Relaxed crystal structures

NaAgS5 (P2/c), relaxed in r2SCAN:
{"group": "P2/c", "cell": {"a": 8.637, "b": 4.48, "c": 10.573, "beta": 124.03}, "sites": [["Na", "2e", 0, 0.1735, 0.25], ["Ag", "2b", 0.5, 0.5, 0], ["S", "2f", 0.5, 0.9232, 0.25], ["S", "4g", 0.2052, 0.3119, 0.9393], ["S", "4g", 0.2704, 0.1978, 0.1536]]}
